Relaxed point defects in In2C3N6 (R-3c)

Each is one defect in a periodic cell, named by the atoms that it adds and removes. Nearby atoms may have rearranged, and its site needn't be the most stable one. Unless it was free, the lattice is the bulk crystal's, which may come from another functional.

One interstitial C atom (C19In12N36, charge +4), relaxed in r2SCAN+rVV10:
67
Lattice="-3.0243 -1.7461 -9.6422 -9.073 -5.2383 0 -9.073 5.2383 0" pbc="T T T"
In -12.094 -3.671 -9.548
In -8.812 1.629 -9.489
In -15.138 1.704 -9.462
N -11.027 2.304 -8.78
N -13.71 0.292 -8.616
N -17.399 -1.741 -8.475
N -13.94 -3.914 -8.397
N -7.884 -3.863 -8.404
N -11.351 -1.884 -8.411
N -7.817 0.157 -8.376
N -10.856 -5.051 -8.343
N -5.339 -1.802 -8.348
C -11.527 2.047 -7.625
C -13.842 -0.038 -7.42
C -17.18 -1.559 -7.274
C -10.929 -5.354 -7.169
C -14.209 -3.712 -7.219
C -8.164 -3.594 -7.243
C -11.166 -1.636 -7.223
C -7.895 -0.015 -7.158
C -5.188 -1.637 -7.145
N -11.713 1.813 -6.478
N -13.927 -0.306 -6.24
N -8.462 -3.396 -6.079
N -10.975 -1.353 -6.051
N -16.968 -1.322 -6.087
N -10.921 -5.658 -5.97
N -14.515 -3.557 -6.04
N -7.938 -0.189 -5.955
N -5.029 -1.43 -5.949
In -15.11 -1.771 -4.993
In -9.122 -5.103 -4.883
In -9.122 -1.674 -4.866
In -3.19 -1.654 -4.862
In -12.167 0.005 -4.808
In -6.122 0.046 -4.648
N -12.604 1.83 -3.666
N -9.772 -3.45 -3.639
N -13.443 -1.34 -3.632
N -10.329 -0.277 -3.629
N -7.314 -1.411 -3.523
N -4.239 -0.255 -3.512
N -16.317 -0.174 -3.518
N -6.745 1.869 -3.483
N -10.251 3.97 -3.275
C -13.344 -1.737 -2.475
C -12.921 1.889 -2.471
C -10.013 -3.406 -2.437
C -7.243 -1.831 -2.381
C -10.066 -0.222 -2.443
C -16.478 -0.168 -2.348
C -3.923 -0.205 -2.335
C -6.972 1.949 -2.294
C -9.882 4.007 -2.155
N -13.291 -2.125 -1.312
N -9.755 -0.216 -1.254
N -13.192 1.974 -1.281
N -10.208 -3.34 -1.23
N -7.267 -2.247 -1.222
N -3.547 -0.168 -1.167
N -16.534 -0.155 -1.057
N -7.182 2.076 -1.069
N -9.566 3.91 -0.898
C -8.436 4.402 -0.371
In -8.986 1.372 -0.139
In -2.971 1.639 -0.062
In -15.061 1.766 -0.033

One interstitial C atom (C19In12N36, charge +3, atomic moments summing to 0.6 μB), loosely relaxed in r2SCAN+rVV10:
67
Lattice="-3.0243 -1.7461 -9.6422 -9.073 -5.2383 0 -9.073 5.2383 0" pbc="T T T"
In -12.102 -3.581 -9.556
In -6.103 -3.524 -9.466
In -8.873 1.61 -9.51
N -11.053 2.07 -8.792
N -13.797 0.292 -8.577
N -17.454 -1.754 -8.47
N -13.942 -3.865 -8.403
N -7.928 -3.868 -8.412
N -11.39 -1.783 -8.437
N -5.351 -1.791 -8.353
N -7.804 0.173 -8.387
N -10.889 -5.001 -8.339
C -11.444 2.024 -7.574
C -13.895 -0.019 -7.379
C -17.21 -1.571 -7.274
C -10.935 -5.292 -7.159
C -14.207 -3.673 -7.222
C -8.185 -3.611 -7.242
C -11.174 -1.581 -7.247
C -5.161 -1.627 -7.154
C -7.876 -0.024 -7.174
N -11.631 1.847 -6.41
N -13.945 -0.294 -6.194
N -8.459 -3.421 -6.07
N -16.98 -1.339 -6.09
N -10.965 -1.344 -6.066
N -10.91 -5.586 -5.96
N -14.507 -3.532 -6.041
N -4.97 -1.42 -5.963
N -7.909 -0.221 -5.974
In -15.123 -1.764 -4.948
In -9.117 -1.681 -4.871
In -3.123 -1.668 -4.856
In -9.094 -5.126 -4.826
In -12.163 0.017 -4.815
In -6.089 0.026 -4.673
N -12.64 1.822 -3.656
N -9.756 -3.448 -3.623
N -13.404 -1.352 -3.623
N -10.312 -0.263 -3.64
N -7.298 -1.422 -3.537
N -16.334 -0.278 -3.492
N -4.216 -0.271 -3.521
N -6.715 1.822 -3.526
N -10.251 3.893 -3.342
C -13.319 -1.73 -2.459
C -10.054 -0.168 -2.453
C -12.961 1.884 -2.464
C -10 -3.378 -2.423
C -7.243 -1.807 -2.382
C -16.452 -0.247 -2.304
C -3.906 -0.202 -2.345
C -6.923 1.896 -2.329
C -9.874 3.859 -2.213
N -13.281 -2.102 -1.29
N -9.755 -0.12 -1.263
N -13.239 1.977 -1.276
N -10.204 -3.275 -1.221
N -7.27 -2.185 -1.211
N -3.54 -0.149 -1.173
N -7.12 2.005 -1.11
N -16.537 -0.167 -1.03
N -9.537 3.722 -0.982
C -8.534 4.464 -0.309
In -9.012 1.522 -0.16
In -2.959 1.666 -0.062
In -15.121 1.735 -0.046

One interstitial In atom (C18In13N36, charge +3), loosely relaxed in r2SCAN+rVV10:
67
Lattice="-3.0243 -1.7461 -9.6422 -9.073 -5.2383 0 -9.073 5.2383 0" pbc="T T T"
In -15.138 -1.716 -9.621
In -12.068 -3.479 -9.526
In -6.091 -3.413 -9.514
In -9.115 1.741 -9.511
N -14.116 -3.417 -8.499
N -17.125 -1.756 -8.478
N -11.477 -1.661 -8.453
N -14.172 0.02 -8.471
N -7.837 0.331 -8.457
N -10.907 -4.936 -8.371
N -7.938 -3.824 -8.433
N -5.371 -1.682 -8.396
N -10.977 1.48 -8.389
C -14.288 -3.436 -7.257
C -11.174 -1.548 -7.267
C -7.885 0.014 -7.267
C -10.911 -5.228 -7.177
C -8.18 -3.648 -7.237
C -17.05 -1.595 -7.237
C -5.111 -1.566 -7.202
C -14.071 -0.134 -7.237
C -11.216 1.639 -7.198
N -14.486 -3.463 -6.067
N -8.444 -3.525 -6.052
N -10.91 -1.39 -6.082
N -7.873 -0.292 -6.085
N -10.864 -5.531 -5.995
N -16.968 -1.405 -6.048
N -4.876 -1.408 -6.014
N -13.95 -0.311 -6.044
N -11.487 1.754 -6.01
In -9.071 -1.753 -4.916
In -15.151 -1.726 -4.787
In -3.022 -1.71 -4.843
In -12.087 0.005 -4.81
In -9.091 -5.198 -4.677
In -6.069 -0.01 -4.749
N -13.285 -1.411 -3.556
N -7.299 -1.425 -3.601
N -4.212 -0.313 -3.581
N -6.67 1.765 -3.579
N -9.721 -3.428 -3.535
N -16.324 -0.326 -3.518
N -10.269 -0.312 -3.55
N -12.751 1.742 -3.529
N -10.287 3.813 -3.513
C -9.993 -3.293 -2.353
C -7.262 -1.711 -2.415
C -13.173 -1.568 -2.361
C -10.196 -0.106 -2.363
C -3.986 -0.136 -2.394
C -6.953 1.896 -2.396
C -16.067 -0.153 -2.333
C -12.958 1.733 -2.341
C -10.286 3.526 -2.327
N -10.242 -3.104 -1.161
N -7.273 -1.988 -1.218
N -3.741 -0.003 -1.198
N -7.204 2.075 -1.209
N -13.08 -1.706 -1.124
N -15.774 -0.026 -1.146
N -10.131 0.07 -1.123
N -13.136 1.733 -1.099
N -10.341 3.225 -1.133
In -12.092 -3.511 -0.08
In -6.113 -3.446 -0.071
In -9.061 1.807 -0.087

One interstitial In atom (C18In13N36, charge +1), loosely relaxed in r2SCAN+rVV10:
67
Lattice="-3.0243 -1.7461 -9.6422 -9.073 -5.2383 0 -9.073 5.2383 0" pbc="T T T"
In -12.11 -3.487 -9.601
In -6.046 -3.49 -9.606
In -9.078 1.738 -9.569
N -10.907 -4.947 -8.466
N -13.978 -3.797 -8.483
N -7.944 -3.75 -8.495
N -11.445 -1.729 -8.46
N -5.334 -1.707 -8.498
N -13.938 0.256 -8.473
N -7.849 0.285 -8.461
N -17.498 -1.719 -8.444
N -10.94 1.418 -8.442
C -10.926 -5.238 -7.279
C -14.212 -3.635 -7.295
C -8.209 -3.603 -7.314
C -17.215 -1.58 -7.263
C -11.177 -1.608 -7.274
C -5.066 -1.556 -7.318
C -13.937 -0.061 -7.297
C -7.871 -0.022 -7.278
C -11.197 1.592 -7.26
N -10.893 -5.527 -6.089
N -14.472 -3.518 -6.104
N -8.449 -3.501 -6.111
N -16.96 -1.39 -6.078
N -10.937 -1.444 -6.084
N -4.85 -1.41 -6.115
N -13.912 -0.327 -6.094
N -7.836 -0.33 -6.091
N -11.485 1.715 -6.074
In -15.125 -1.793 -4.931
In -9.103 -1.718 -4.94
In -15.119 1.745 -4.865
In -12.052 3.504 -4.936
In -9.111 -5.25 -4.786
In -12.061 -0.035 -4.784
In -6.04 0.045 -4.789
N -9.681 -3.463 -3.641
N -13.328 -1.419 -3.629
N -7.247 -1.433 -3.63
N -4.202 -0.359 -3.645
N -16.31 -0.331 -3.612
N -10.228 -0.306 -3.64
N -12.724 1.752 -3.616
N -6.69 1.768 -3.616
N -10.27 3.778 -3.633
C -9.977 -3.338 -2.458
C -3.955 -0.168 -2.459
C -13.299 -1.723 -2.441
C -7.231 -1.694 -2.425
C -16.102 -0.187 -2.406
C -9.993 -0.14 -2.449
C -12.966 1.856 -2.413
C -6.956 1.887 -2.426
C -10.245 3.492 -2.442
N -10.241 -3.16 -1.278
N -13.327 -2.029 -1.258
N -9.731 -0.018 -1.263
N -3.681 -0.026 -1.276
N -10.272 3.202 -1.255
N -7.24 -2.005 -1.248
N -15.843 -0.038 -1.224
N -13.233 2.005 -1.233
N -7.197 2.053 -1.239
In -12.099 -3.482 -0.153
In -6.056 -3.496 -0.114
In -9.067 1.743 -0.122

One interstitial In atom (C18In13N36, charge +2, atomic moments summing to 0.7 μB), loosely relaxed in r2SCAN+rVV10:
67
Lattice="-3.0243 -1.7461 -9.6422 -9.073 -5.2383 0 -9.073 5.2383 0" pbc="T T T"
In -12.117 -3.488 -9.626
In -9.067 1.732 -9.571
N -10.901 -4.917 -8.46
N -13.971 -3.818 -8.483
N -7.918 -3.77 -8.459
N -11.455 -1.732 -8.461
N -5.366 -1.71 -8.456
N -17.518 -1.735 -8.412
N -13.936 0.271 -8.44
N -7.842 0.294 -8.432
N -10.931 1.417 -8.414
C -10.926 -5.206 -7.273
C -14.202 -3.649 -7.296
C -8.056 -3.619 -7.262
C -5.156 -1.677 -7.264
C -11.194 -1.616 -7.274
C -17.241 -1.603 -7.228
C -7.873 -0.004 -7.248
C -14.004 0.069 -7.247
C -11.179 1.584 -7.23
N -10.901 -5.493 -6.08
N -14.452 -3.525 -6.1
N -10.96 -1.46 -6.079
N -7.847 -0.304 -6.055
N -8.15 -3.493 -6.025
N -4.99 -1.67 -6.026
N -16.986 -1.417 -6.04
N -14.072 -0.078 -6.008
N -11.461 1.706 -6.038
In -9.107 -1.722 -4.957
In -12.06 3.509 -4.958
In -15.123 -1.788 -4.942
In -15.121 1.742 -4.859
In -18.175 -0.019 -4.766
In -12.061 -0.029 -4.768
In -6.049 0.045 -4.777
N -9.706 -3.453 -3.682
N -7.095 -1.67 -3.715
N -13.32 -1.445 -3.667
N -4.182 -0.332 -3.684
N -16.178 -0.077 -3.693
N -13.018 1.746 -3.699
N -10.207 -0.286 -3.645
N -6.714 1.775 -3.62
N -10.268 3.745 -3.641
C -9.991 -3.331 -2.492
C -7.166 -1.816 -2.476
C -13.297 -1.744 -2.474
C -16.014 -0.069 -2.455
C -3.931 -0.146 -2.496
C -13.116 1.873 -2.462
C -9.975 -0.131 -2.449
C -6.968 1.9 -2.425
C -10.245 3.46 -2.448
N -10.242 -3.162 -1.309
N -13.33 -2.04 -1.289
N -7.236 -2.018 -1.284
N -15.806 -0.035 -1.262
N -9.719 -0.014 -1.262
N -3.658 -0.012 -1.311
N -13.257 2.025 -1.266
N -10.273 3.172 -1.261
N -7.201 2.071 -1.238
In -12.106 -3.476 -0.154
In -15.129 1.73 -0.06
In -9.056 1.742 -0.096
In -3.019 -1.735 -0.017

N in place of one C atom (C17In12N37, charge +1), loosely relaxed in r2SCAN+rVV10:
66
Lattice="-3.0243 -1.7461 -9.6422 -9.073 -5.2383 0 -9.073 5.2383 0" pbc="T T T"
In -12.026 -0.089 -9.634
In -9.058 1.739 -9.578
In -12.105 -3.538 -9.547
In -6.13 -3.49 -9.522
N -13.884 0.347 -8.467
N -10.9 -4.987 -8.372
N -13.971 -3.832 -8.424
N -7.984 -3.793 -8.444
N -11.426 -1.791 -8.358
N -17.477 -1.726 -8.442
N -5.405 -1.738 -8.449
N -7.868 0.278 -8.428
N -10.911 1.412 -8.412
C -8.194 -3.593 -7.255
C -17.209 -1.584 -7.257
C -5.172 -1.607 -7.256
C -13.928 0.038 -7.274
C -10.91 -5.277 -7.188
C -14.208 -3.648 -7.237
C -11.179 -1.637 -7.168
C -7.908 0.01 -7.233
C -11.162 1.595 -7.228
N -8.419 -3.441 -6.064
N -16.966 -1.393 -6.071
N -4.958 -1.432 -6.064
N -13.913 -0.267 -6.092
N -10.864 -5.574 -5.992
N -14.469 -3.513 -6.048
N -10.952 -1.435 -5.985
N -7.898 -0.253 -6.037
N -11.442 1.729 -6.043
In -3.12 -1.75 -4.974
In -15.115 -1.735 -4.918
In -9.076 -1.7 -4.858
In -9.012 -5.159 -4.814
In -12.098 0.016 -4.724
In -6.075 0.024 -4.736
N -9.72 -3.479 -3.604
N -13.328 -1.414 -3.61
N -7.256 -1.431 -3.572
N -16.309 -0.325 -3.609
N -10.246 -0.298 -3.555
N -4.185 -0.323 -3.625
N -12.687 1.815 -3.588
N -6.702 1.787 -3.591
N -10.227 3.76 -3.561
C -9.986 -3.364 -2.413
C -13.293 -1.746 -2.431
C -7.237 -1.744 -2.389
C -16.061 -0.151 -2.421
C -3.908 -0.174 -2.442
C -10.003 -0.137 -2.367
C -12.985 1.924 -2.405
C -6.987 1.898 -2.407
N -10.204 3.477 -2.421
N -13.318 -2.076 -1.253
N -3.597 -0.062 -1.263
N -10.225 3.194 -1.281
N -10.23 -3.196 -1.225
N -7.273 -2.062 -1.206
N -15.783 -0.033 -1.236
N -9.735 -0.026 -1.176
N -13.25 2.068 -1.219
N -7.237 2.068 -1.218
In -12.105 -3.496 -0.102
In -15.144 1.721 -0.096

N in place of one In atom (C18In11N37, charge +2, atomic moments summing to 1.5 μB), loosely relaxed in r2SCAN+rVV10:
66
Lattice="-3.0243 -1.7461 -9.6422 -9.073 -5.2383 0 -9.073 5.2383 0" pbc="T T T"
In -12.091 -3.504 -9.562
In -9.047 1.756 -9.567
N -6.049 -3.49 -8.605
N -10.628 -4.704 -8.385
N -13.876 -4.147 -8.39
N -5.712 -2.148 -8.4
N -17.443 -1.703 -8.437
N -11.754 -1.622 -8.355
N -7.821 0.283 -8.447
N -10.919 1.432 -8.422
N -7.364 -3.861 -8.335
N -14.13 0.816 -8.33
C -5.207 -1.878 -7.252
C -7.871 -0.028 -7.266
C -10.762 -5.131 -7.238
C -14.183 -3.82 -7.244
C -7.836 -3.566 -7.183
C -17.188 -1.573 -7.248
C -11.344 -1.53 -7.2
C -14.169 0.233 -7.191
C -11.182 1.588 -7.24
N -4.826 -1.498 -6.195
N -10.832 -5.515 -6.083
N -14.492 -3.577 -6.087
N -8.376 -3.451 -6.129
N -16.95 -1.385 -6.059
N -14.014 -0.307 -6.144
N -7.858 -0.345 -6.08
N -11.491 1.704 -6.058
N -11.003 -1.405 -6.033
In -15.165 -1.838 -4.882
In -9.138 -1.682 -4.883
In -11.988 3.494 -4.898
In -18.131 -0.044 -4.699
In -12.108 0.049 -4.703
In -6.099 -0.021 -4.741
N -9.712 -3.463 -3.652
N -13.329 -1.435 -3.658
N -4.186 -0.36 -3.724
N -12.86 1.829 -3.669
N -7.276 -1.496 -3.648
N -16.253 -0.322 -3.613
N -10.27 -0.273 -3.577
N -6.675 1.726 -3.568
N -10.264 3.769 -3.614
C -9.988 -3.366 -2.458
C -7.239 -1.768 -2.451
C -13.279 -1.744 -2.466
C -4.027 -0.122 -2.513
C -16.023 -0.16 -2.42
C -10.03 -0.123 -2.385
C -13.09 1.898 -2.449
C -6.933 1.85 -2.374
C -10.162 3.503 -2.401
N -10.231 -3.219 -1.267
N -13.29 -2.057 -1.287
N -7.254 -2.046 -1.26
N -3.913 0.071 -1.33
N -13.249 1.989 -1.256
N -15.76 -0.037 -1.232
N -9.762 -0.011 -1.197
N -7.166 2.015 -1.188
N -10.103 3.304 -1.217
In -3.04 1.65 -0.164
In -15.049 1.748 -0.142
In -9.091 1.816 -0.123

N in place of one In atom (C18In11N37, charge +4, atomic moments summing to 1.4 μB), loosely relaxed in r2SCAN+rVV10:
66
Lattice="-3.0243 -1.7461 -9.6422 -9.073 -5.2383 0 -9.073 5.2383 0" pbc="T T T"
In -9.058 1.756 -9.557
In -12.116 -3.541 -9.545
N -6.051 -3.487 -8.563
N -10.658 -4.774 -8.403
N -13.903 -4.122 -8.388
N -5.726 -2.141 -8.428
N -17.445 -1.697 -8.426
N -7.836 0.293 -8.439
N -10.909 1.388 -8.404
N -7.363 -3.867 -8.33
N -11.702 -1.706 -8.329
N -14.124 0.832 -8.331
C -5.195 -1.855 -7.293
C -7.881 -0.022 -7.258
C -10.773 -5.151 -7.24
C -14.197 -3.797 -7.24
C -7.854 -3.551 -7.189
C -17.21 -1.567 -7.233
C -11.33 -1.589 -7.165
C -14.178 0.207 -7.208
C -11.168 1.551 -7.224
N -4.813 -1.469 -6.24
N -14.024 -0.345 -6.172
N -10.832 -5.487 -6.067
N -14.491 -3.558 -6.077
N -8.406 -3.426 -6.146
N -7.86 -0.339 -6.072
N -16.99 -1.387 -6.038
N -11.017 -1.436 -5.994
N -11.474 1.675 -6.041
In -12.015 3.485 -4.983
In -15.178 -1.83 -4.883
In -9.138 -1.661 -4.887
In -6.09 0 -4.777
In -9.044 -5.2 -4.719
In -12.103 0.024 -4.708
N -4.169 -0.367 -3.765
N -12.878 1.842 -3.689
N -9.704 -3.439 -3.64
N -7.241 -1.494 -3.636
N -13.355 -1.399 -3.648
N -16.288 -0.317 -3.602
N -6.691 1.718 -3.574
N -10.265 3.774 -3.623
N -10.256 -0.239 -3.547
C -4.02 -0.096 -2.559
C -13.298 -1.703 -2.456
C -13.118 1.92 -2.474
C -9.991 -3.361 -2.446
C -7.211 -1.759 -2.439
C -16.056 -0.157 -2.407
C -6.935 1.836 -2.378
C -10.086 3.478 -2.435
C -10.025 -0.124 -2.35
N -3.922 0.145 -1.384
N -10.246 -3.235 -1.256
N -13.297 -2.008 -1.274
N -13.289 2.021 -1.283
N -9.89 3.245 -1.268
N -7.234 -2.031 -1.244
N -15.79 -0.04 -1.219
N -9.766 -0.041 -1.155
N -7.155 1.997 -1.187
In -3.072 1.695 -0.156
In -15.06 1.727 -0.124
In -9.015 1.716 -0.058

N in place of one In atom (C18In11N37, charge -2), loosely relaxed in r2SCAN+rVV10:
66
Lattice="-3.0243 -1.7461 -9.6422 -9.073 -5.2383 0 -9.073 5.2383 0" pbc="T T T"
In -12.097 -3.646 -9.552
In -18.11 -3.465 -9.608
N -14.24 1.366 -9.557
N -14.042 -3.619 -8.551
N -13.75 0.437 -8.644
N -10.864 1.322 -8.465
N -10.901 -5.027 -8.35
N -11.39 -1.853 -8.416
N -17.518 -1.769 -8.357
N -7.879 0.339 -8.415
N -7.92 -3.947 -8.268
N -5.223 -1.381 -8.294
C -13.978 0.163 -7.449
C -14.245 -3.515 -7.35
C -11.132 1.579 -7.291
C -10.924 -5.294 -7.157
C -11.153 -1.654 -7.228
C -17.279 -1.634 -7.169
C -7.901 0.044 -7.228
C -8.186 -3.712 -7.122
C -5.075 -1.448 -7.114
N -13.926 -0.208 -6.272
N -14.49 -3.446 -6.148
N -10.934 -1.416 -6.052
N -11.397 1.785 -6.119
N -10.889 -5.575 -5.962
N -17.056 -1.45 -5.976
N -7.871 -0.245 -6.038
N -8.425 -3.515 -5.909
N -4.945 -1.533 -5.869
In -15.114 -1.647 -4.997
In -9.032 -1.73 -4.886
In -3.082 -1.727 -4.778
In -5.985 0.031 -4.775
In -12.129 0.088 -4.832
In -9.106 -5.211 -4.646
N -13.336 -1.382 -3.681
N -12.719 1.772 -3.651
N -6.701 1.827 -3.691
N -9.778 -3.405 -3.554
N -16.293 -0.294 -3.557
N -10.249 -0.287 -3.639
N -4.136 -0.141 -3.636
N -7.263 -1.342 -3.511
N -10.345 3.867 -3.324
C -13.299 -1.7 -2.492
C -9.947 -0.198 -2.456
C -6.93 1.919 -2.499
C -10.034 -3.363 -2.362
C -7.205 -1.732 -2.354
C -16.088 -0.145 -2.355
C -4.065 0.009 -2.402
C -13.046 1.667 -2.449
C -10.394 3.491 -2.158
N -13.3 -2.02 -1.312
N -9.594 -0.157 -1.285
N -13.301 1.523 -1.288
N -7.137 2.06 -1.298
N -10.259 -3.305 -1.161
N -7.218 -2.113 -1.186
N -15.875 -0.024 -1.157
N -4.012 0.104 -1.203
N -10.388 2.92 -1.046
In -8.853 1.554 -0.12
In -3.087 1.634 -0.083
In -14.974 1.78 -0.032

N in place of one In atom (C18In11N37, charge +3, atomic moments summing to 2.2 μB), loosely relaxed in r2SCAN+rVV10:
66
Lattice="-3.0243 -1.7461 -9.6422 -9.073 -5.2383 0 -9.073 5.2383 0" pbc="T T T"
In -18.127 -3.472 -9.563
In -12.095 -3.506 -9.557
N -6.053 -3.492 -8.578
N -7.833 0.29 -8.456
N -10.636 -4.719 -8.38
N -13.884 -4.146 -8.386
N -5.714 -2.154 -8.41
N -17.452 -1.689 -8.441
N -10.931 1.425 -8.42
N -7.368 -3.857 -8.34
N -11.741 -1.653 -8.331
N -14.135 0.814 -8.332
C -5.201 -1.87 -7.27
C -7.873 -0.025 -7.275
C -10.77 -5.134 -7.233
C -14.187 -3.817 -7.24
C -7.85 -3.562 -7.191
C -17.205 -1.564 -7.25
C -11.334 -1.554 -7.176
C -14.173 0.218 -7.197
C -11.186 1.573 -7.237
N -4.822 -1.486 -6.213
N -14.014 -0.321 -6.152
N -10.841 -5.501 -6.069
N -14.492 -3.574 -6.081
N -8.391 -3.443 -6.14
N -16.976 -1.385 -6.057
N -7.847 -0.346 -6.09
N -11.488 1.682 -6.051
N -10.996 -1.42 -6.009
In -12.006 3.485 -4.963
In -15.178 -1.832 -4.89
In -9.125 -1.669 -4.869
In -6.093 -0.02 -4.751
In -18.126 0.005 -4.713
In -12.088 0.018 -4.704
N -4.148 -0.354 -3.743
N -12.861 1.839 -3.685
N -9.712 -3.448 -3.641
N -7.248 -1.49 -3.635
N -13.346 -1.415 -3.647
N -16.286 -0.338 -3.599
N -10.261 -0.254 -3.56
N -6.679 1.722 -3.57
N -10.256 3.73 -3.634
C -13.292 -1.734 -2.458
C -3.992 -0.12 -2.53
C -13.079 1.91 -2.466
C -9.991 -3.358 -2.446
C -7.218 -1.761 -2.437
C -16.031 -0.153 -2.415
C -10.031 -0.114 -2.366
C -6.952 1.857 -2.382
C -10.157 3.475 -2.427
N -10.237 -3.219 -1.255
N -13.304 -2.059 -1.282
N -3.877 0.072 -1.346
N -13.238 1.991 -1.27
N -7.244 -2.038 -1.246
N -15.737 -0.018 -1.235
N -9.771 -0.015 -1.174
N -7.196 2.041 -1.199
N -10.068 3.273 -1.24
In -3.05 1.668 -0.157
In -15.048 1.763 -0.136
In -9.08 1.761 -0.076

N in place of one In atom (C18In11N37, charge +1, atomic moments summing to 0.7 μB), loosely relaxed in r2SCAN+rVV10:
66
Lattice="-3.0243 -1.7461 -9.6422 -9.073 -5.2383 0 -9.073 5.2383 0" pbc="T T T"
In -12.086 -3.495 -9.573
In -9.055 1.754 -9.574
N -15.127 1.729 -8.806
N -10.636 -4.69 -8.386
N -13.87 -4.137 -8.388
N -7.396 -3.86 -8.352
N -5.696 -2.152 -8.407
N -17.463 -1.719 -8.414
N -11.759 -1.625 -8.357
N -7.834 0.285 -8.442
N -10.928 1.437 -8.42
N -14.138 0.766 -8.344
C -7.888 -0.016 -7.259
C -10.778 -5.117 -7.241
C -14.178 -3.803 -7.244
C -7.784 -3.635 -7.167
C -5.296 -1.913 -7.226
C -17.194 -1.596 -7.229
C -11.344 -1.54 -7.205
C -14.143 0.305 -7.165
C -11.174 1.602 -7.236
N -4.913 -1.533 -6.158
N -10.854 -5.505 -6.087
N -14.491 -3.549 -6.09
N -8.314 -3.507 -6.098
N -7.879 -0.319 -6.069
N -13.991 -0.232 -6.103
N -16.949 -1.417 -6.04
N -10.994 -1.422 -6.038
N -11.46 1.722 -6.049
In -15.138 -1.796 -4.876
In -9.117 -1.712 -4.903
In -12.038 3.496 -4.905
In -18.127 -0.059 -4.709
In -12.1 0.047 -4.713
In -6.104 -0.01 -4.747
N -4.182 -0.318 -3.752
N -12.861 1.813 -3.69
N -10.284 3.763 -3.652
N -9.709 -3.472 -3.645
N -7.277 -1.489 -3.629
N -13.304 -1.442 -3.636
N -16.256 -0.317 -3.585
N -10.256 -0.297 -3.586
N -6.676 1.746 -3.572
C -9.986 -3.367 -2.452
C -4.039 -0.078 -2.537
C -13.069 1.828 -2.464
C -7.225 -1.765 -2.434
C -13.261 -1.746 -2.442
C -16.019 -0.141 -2.393
C -10.021 -0.128 -2.396
C -6.95 1.865 -2.379
C -10.161 3.519 -2.436
N -3.956 0.116 -1.355
N -10.23 -3.216 -1.262
N -13.269 -2.057 -1.261
N -13.21 1.83 -1.267
N -10.07 3.349 -1.252
N -7.231 -2.042 -1.243
N -15.753 -0.005 -1.207
N -9.758 -0.001 -1.207
N -7.2 2.027 -1.195
In -3.031 1.594 -0.125
In -14.991 1.789 -0.097
In -9.155 1.843 -0.097

N in place of one In atom (C18In11N37, charge -1, atomic moments summing to 0.7 μB), loosely relaxed in r2SCAN+rVV10:
66
Lattice="-3.0243 -1.7461 -9.6422 -9.073 -5.2383 0 -9.073 5.2383 0" pbc="T T T"
In -18.068 -3.466 -9.599
N -14.298 1.273 -9.59
In -12.096 -3.651 -9.538
N -13.76 0.402 -8.667
N -14.036 -3.679 -8.523
N -11.406 -1.866 -8.365
N -17.477 -1.77 -8.354
N -5.153 -1.507 -8.397
N -7.845 0.307 -8.435
N -10.82 1.312 -8.423
N -10.881 -5.026 -8.33
N -7.875 -3.971 -8.279
C -14.06 0.207 -7.451
C -14.253 -3.518 -7.33
C -11.124 1.565 -7.261
C -17.256 -1.626 -7.164
C -11.186 -1.649 -7.18
C -5.07 -1.488 -7.203
C -7.893 0.035 -7.243
C -10.907 -5.314 -7.144
C -8.171 -3.701 -7.147
N -14.055 -0.147 -6.3
N -14.505 -3.406 -6.133
N -11.443 1.766 -6.099
N -4.984 -1.497 -5.954
N -17.05 -1.427 -5.97
N -10.967 -1.395 -6.006
N -7.894 -0.223 -6.045
N -10.872 -5.613 -5.949
N -8.438 -3.484 -5.945
In -15.149 -1.665 -4.942
In -9.029 -1.717 -4.881
In -3.144 -1.715 -4.855
In -6.007 0.037 -4.798
In -12.075 0.076 -4.767
In -9.098 -5.173 -4.686
N -13.358 -1.344 -3.698
N -4.145 -0.154 -3.687
N -12.716 1.8 -3.67
N -6.707 1.812 -3.669
N -9.786 -3.408 -3.582
N -10.222 -0.285 -3.597
N -7.253 -1.35 -3.517
N -16.338 -0.311 -3.539
N -10.348 3.919 -3.239
C -13.299 -1.686 -2.509
C -4.045 -0.006 -2.453
C -13.057 1.699 -2.47
C -6.915 1.907 -2.473
C -10.027 -3.356 -2.386
C -7.203 -1.731 -2.356
C -9.928 -0.181 -2.415
C -16.112 -0.153 -2.34
C -10.437 3.534 -2.109
N -13.283 -2.026 -1.339
N -3.959 0.082 -1.256
N -13.312 1.555 -1.311
N -7.103 2.055 -1.27
N -10.245 -3.28 -1.186
N -7.222 -2.105 -1.184
N -9.589 -0.129 -1.24
N -15.872 -0.032 -1.148
N -10.345 2.958 -0.978
In -8.802 1.549 -0.078
In -3.057 1.604 -0.099
In -14.983 1.782 -0.033
